Relaxed structures from a DFT study of one Ta atom on free-standing monolayer 1T-HfSe2 with one Se vacancy in the upper face

They can include metastable forms and reference structures, such as a clean host or a free molecule. Learned potentials proposed many of the starting structures, and made any amorphous part.

A slab (Hf16Se31Ta, net moment 3 μB), relaxed in r2SCAN+rVV10:
48
Lattice="15.019 0 0 -7.5095 13.0068 0 0 0 17" pbc="T T F"
Se 5.533 11.845 6.585
Se 0.089 2.183 6.974
Se 11.157 2.211 7.022
Se 7.511 8.526 7.023
Se -5.557 11.962 6.975
Se 3.862 2.209 7.111
Se -1.875 5.407 7.135
Se -3.747 8.649 7.136
Se 3.765 8.613 7.096
Se 1.85 11.93 7.096
Se 7.501 2.183 7.176
Se 1.942 5.409 7.156
Se 5.659 5.374 7.177
Se 9.411 5.414 7.185
Se 0.008 8.655 7.155
Se -1.836 11.953 7.156
Hf 13.176 0.93 8.234
Hf 7.41 10.915 8.236
Hf 2.003 1.136 8.469
Hf 3.884 10.893 8.492
Hf 9.444 1.084 8.632
Hf 0.004 4.314 8.639
Hf 5.679 7.605 8.633
Hf -3.755 10.823 8.639
Hf 11.294 4.287 8.708
Hf -1.869 7.573 8.721
Hf 1.904 7.611 8.697
Hf 9.376 7.607 8.709
Hf 0.051 10.82 8.696
Hf 5.701 1.056 8.766
Hf 7.54 4.333 8.77
Hf 3.783 4.378 8.767
Se 13.235 2.999 10.082
Se 9.233 9.932 10.083
Se 3.659 0.007 10.191
Se 11.382 0.016 10.168
Se 1.853 3.134 10.191
Se 0.019 6.458 10.229
Se -1.889 9.764 10.229
Se 2.006 9.809 10.185
Se 5.721 9.817 10.169
Se 5.658 3.245 10.31
Se 9.441 3.21 10.277
Se 3.785 6.531 10.269
Se 7.518 6.54 10.278
Se 11.268 6.485 10.254
Se 0.057 12.988 10.269
Ta 6.28 12.275 10.415

A slab (Hf16Se31Ta, net moment 3 μB), relaxed in r2SCAN+rVV10:
48
Lattice="15.019 0 0 -7.5095 13.0068 0 0 0 17" pbc="T T F"
Se -0.002 2.279 6.585
Se 3.861 2.226 7.023
Se 11.154 2.226 7.022
Se -5.647 11.825 6.976
Se 5.644 11.824 6.975
Se -1.917 5.427 7.095
Se 1.913 5.427 7.095
Se 7.507 8.548 7.112
Se -1.874 11.914 7.135
Se 1.87 11.914 7.135
Se 7.507 2.136 7.184
Se 5.664 5.407 7.176
Se 9.35 5.408 7.176
Se -3.781 8.608 7.156
Se 3.776 8.608 7.156
Se -0.002 8.66 7.153
Hf 1.742 1.118 8.237
Hf 13.273 1.118 8.235
Hf -0.002 4.184 8.492
Hf 7.507 10.694 8.47
Hf 3.742 4.273 8.632
Hf 11.272 4.274 8.631
Hf -3.761 10.835 8.641
Hf 3.756 10.834 8.641
Hf 5.591 1.071 8.709
Hf 9.425 1.072 8.708
Hf -1.856 7.54 8.694
Hf 1.852 7.539 8.695
Hf -0.002 10.826 8.719
Hf 7.507 4.299 8.768
Hf 5.59 7.53 8.767
Hf 9.425 7.53 8.767
Se 3.506 0.033 10.084
Se 11.51 0.033 10.083
Se 1.848 3.131 10.169
Se 13.167 3.131 10.168
Se -0.002 6.353 10.183
Se -1.91 9.748 10.229
Se 1.906 9.748 10.229
Se 5.702 9.823 10.192
Se 9.313 9.822 10.192
Se 5.585 3.214 10.277
Se 9.43 3.214 10.277
Se 3.725 6.451 10.268
Se 7.507 6.472 10.309
Se 11.289 6.451 10.268
Se -0.002 13 10.253
Ta -0.003 1.417 10.415

A slab (Hf16Se31Ta, net moment 3 μB), relaxed in r2SCAN+rVV10:
48
Lattice="15.019 0 0 -7.5095 13.0068 0 0 0 17" pbc="T T F"
Ta -0.002 0.001 6.623
Se -0.002 2.428 6.988
Se -5.409 11.794 6.986
Se 5.406 11.794 6.987
Se 3.818 2.207 7.063
Se 11.196 2.207 7.062
Se 7.508 8.597 7.064
Se 7.507 2.175 7.207
Se 5.635 5.418 7.207
Se 9.38 5.418 7.207
Se -1.883 5.466 7.215
Se 1.878 5.466 7.215
Se -3.719 8.647 7.216
Se 3.715 8.647 7.215
Se -1.839 11.904 7.216
Se 1.835 11.904 7.215
Se -0.002 8.672 7.252
Hf 1.973 1.139 8.465
Hf 13.042 1.141 8.463
Hf 7.509 10.73 8.466
Hf 5.654 1.066 8.758
Hf 9.361 1.066 8.758
Hf 7.507 4.337 8.8
Hf -0.002 4.381 8.795
Hf 3.747 4.366 8.758
Hf 11.267 4.366 8.758
Hf -1.879 7.589 8.805
Hf 1.875 7.589 8.805
Hf 5.602 7.578 8.758
Hf 9.413 7.578 8.758
Hf -3.718 10.818 8.795
Hf -0.002 10.84 8.805
Hf 3.714 10.818 8.794
Se 3.642 0.045 10.223
Se 11.374 0.045 10.221
Se 1.856 3.134 10.221
Se 13.158 3.134 10.221
Se 5.723 9.832 10.222
Se 9.292 9.831 10.223
Se 5.611 3.242 10.306
Se 9.403 3.242 10.306
Se 7.507 6.526 10.306
Se 7.508 0.022 10.357
Se -0.002 6.487 10.377
Se 3.77 6.494 10.356
Se 11.245 6.494 10.356
Se -1.894 9.765 10.377
Se 1.89 9.765 10.376

A slab (Hf16Se31Ta, net moment 3 μB), relaxed in r2SCAN+rVV10:
48
Lattice="15.019 0 0 -7.5095 13.0068 0 0 0 17" pbc="T T F"
Se 0.103 2.289 6.79
Se 11.02 2.3 6.772
Se 7.5 8.397 6.771
Se -5.478 11.956 6.789
Se 7.419 2.156 7.025
Se -1.905 5.442 6.959
Se 5.575 5.35 7.024
Se 9.34 5.395 6.967
Se 1.935 5.459 7.015
Se -3.751 8.64 6.958
Se 0.039 8.697 7.032
Se 3.728 8.703 7.034
Se 1.889 11.888 7.034
Se -1.817 11.957 7.015
Se 3.707 2.142 7.055
Se 5.663 11.944 7.177
Hf 13.079 1.419 8.064
Hf 7.766 10.62 8.062
Hf 1.763 1.02 8.496
Hf 9.372 1.091 8.495
Hf 0.017 4.417 8.477
Hf 11.194 4.373 8.528
Hf 9.382 7.511 8.528
Hf -1.86 7.599 8.503
Hf 5.629 7.574 8.494
Hf -3.679 10.816 8.476
Hf 5.591 1.073 8.629
Hf 3.724 4.309 8.629
Hf 7.452 4.304 8.591
Hf 1.914 7.615 8.608
Hf 0.039 10.86 8.608
Hf 3.755 10.842 8.699
Ta 6.251 12.282 9.788
Se 11.351 0.172 10.025
Se 13.165 3.176 9.969
Se 5.822 9.747 10.024
Se 9.329 9.818 9.968
Se 1.761 3.154 10.075
Se 9.383 3.252 10.097
Se -0.028 6.485 10.097
Se 7.506 6.504 10.097
Se 11.259 6.503 10.1
Se -1.91 9.744 10.097
Se -3.9 12.958 10.075
Se 7.519 0.016 10.153
Se 5.613 3.243 10.185
Se 3.772 6.508 10.153
Se 1.883 9.761 10.229

A slab (Hf16Se31Ta, net moment 3 μB), relaxed in r2SCAN+rVV10:
48
Lattice="15.019 0 0 -7.5095 13.0068 0 0 0 17" pbc="T T F"
Se 5.466 12.028 6.338
Se 10.991 2.349 6.525
Se 0.202 2.3 6.643
Se -1.865 5.534 6.714
Se 3.79 8.661 6.671
Se 1.706 12.044 6.696
Se 5.637 5.371 6.846
Se 9.301 5.395 6.786
Se 1.974 5.465 6.758
Se -0.036 8.743 6.771
Se 3.752 2.123 6.946
Se 7.384 2.214 6.945
Se 7.635 8.54 6.981
Se -3.765 8.827 7.045
Se -2.104 11.937 7.066
Hf 13.048 1.584 7.834
Se -6.254 11.733 8.027
Hf 3.513 10.826 8.079
Hf 0.009 4.484 8.223
Hf 9.424 1.174 8.31
Hf 11.253 4.447 8.275
Hf 5.549 7.528 8.284
Hf 1.826 7.646 8.277
Hf -1.842 7.601 8.4
Hf -0.054 10.896 8.37
Hf 1.887 1.305 8.463
Hf 3.769 4.409 8.459
Hf 7.548 4.357 8.509
Hf 9.645 7.342 8.507
Hf 5.649 1.105 8.634
Ta 6.283 11.969 8.554
Hf -3.715 10.762 8.894
Hf 7.899 9.625 9.284
Se 11.565 0.053 9.574
Se -1.799 3.233 9.764
Se 9.463 3.278 9.942
Se 0.081 6.527 9.9
Se 3.724 6.582 9.937
Se 1.904 9.828 9.866
Se 5.41 9.845 9.916
Se 7.624 0.032 9.992
Se 1.794 3.331 9.988
Se 7.48 6.683 10.015
Se 3.67 0.14 10.147
Se 5.621 3.365 10.072
Se -3.508 6.352 10.065
Se -1.677 9.722 10.111
Se -5.043 9.304 10.662

A slab (Hf16Se31Ta, net moment 3 μB), relaxed in r2SCAN+rVV10:
48
Lattice="15.019 0 0 -7.5095 13.0068 0 0 0 17" pbc="T T F"
Se -5.51 11.853 6.585
Se -0.066 2.191 6.976
Se 3.885 2.218 7.026
Se 7.531 8.532 7.025
Se 5.579 11.968 6.975
Se 11.182 2.215 7.115
Se 1.899 5.415 7.138
Se -3.741 8.62 7.098
Se 3.77 8.655 7.138
Se -1.826 11.936 7.098
Se 7.542 2.189 7.181
Se -1.919 5.416 7.159
Se 5.631 5.42 7.189
Se 9.384 5.38 7.181
Se 0.015 8.662 7.158
Se 1.859 11.96 7.159
Hf 1.865 0.936 8.237
Hf 7.631 10.922 8.234
Hf 13.042 1.141 8.471
Hf -3.861 10.9 8.494
Hf 5.598 1.091 8.635
Hf 0.019 4.321 8.641
Hf 9.363 7.612 8.635
Hf 3.778 10.83 8.641
Hf 3.748 4.293 8.712
Hf -1.882 7.617 8.699
Hf 1.892 7.579 8.723
Hf 5.666 7.615 8.712
Hf -0.028 10.827 8.699
Hf 9.341 1.063 8.771
Hf 7.5 4.341 8.774
Hf 11.259 4.385 8.771
Se 1.808 3.007 10.084
Se 5.811 9.939 10.084
Se 3.66 0.021 10.171
Se 11.385 0.013 10.193
Se 13.191 3.14 10.193
Se 0.004 6.465 10.232
Se -1.984 9.816 10.187
Se 1.913 9.771 10.232
Se 9.321 9.824 10.169
Se 5.601 3.217 10.281
Se 9.386 3.252 10.314
Se -3.761 6.538 10.272
Se 3.774 6.493 10.256
Se 7.524 6.547 10.281
Se -0.034 12.995 10.273
Ta -6.258 12.282 10.415

A slab (Hf16Se31Ta, net moment 3 μB), relaxed in r2SCAN+rVV10:
48
Lattice="15.019 0 0 -7.5095 13.0068 0 0 0 17" pbc="T T F"
Se 4.949 12.268 6.358
Se 7.64 7.982 6.771
Se 3.723 8.66 7.071
Se 1.649 12.065 7.179
Se 3.865 2.263 7.278
Se 11.041 2.299 7.301
Se 9.376 5.242 7.34
Se 5.604 5.308 7.262
Se 1.823 5.361 7.3
Se -0.109 8.693 7.272
Se -0.076 1.935 7.444
Se 7.406 2.195 7.377
Se -1.938 5.385 7.376
Se -1.962 11.942 7.435
Se -5.605 12.077 7.357
Se -3.912 8.767 7.468
Ta 6.822 12.266 7.812
Hf 8.424 9.88 8.222
Hf 3.706 11.004 8.408
Hf 5.751 7.621 8.515
Hf 1.897 7.659 8.682
Hf 2.145 1.325 8.773
Hf 0.046 10.82 8.846
Hf 9.264 1.141 8.948
Hf 12.766 1.34 8.876
Hf -0.078 4.393 8.935
Hf 3.766 4.512 8.932
Hf -1.918 7.532 8.9
Hf 5.69 1.132 9.016
Hf 7.484 4.352 8.992
Hf 9.483 7.231 9.031
Hf 11.151 4.378 9.057
Hf -3.561 10.83 9.178
Se 6.129 10.336 9.379
Se 2.053 9.826 10.229
Se 3.84 6.714 10.299
Se 3.665 12.915 10.318
Se 1.863 3.275 10.421
Se 0.062 6.549 10.383
Se 7.357 6.594 10.407
Se 3.616 0.067 10.513
Se 5.561 3.306 10.526
Se -5.543 9.635 10.527
Se -1.742 9.713 10.547
Se -0.04 12.972 10.527
Se -1.844 3.233 10.575
Se 9.3 3.225 10.579
Se -3.607 6.482 10.642
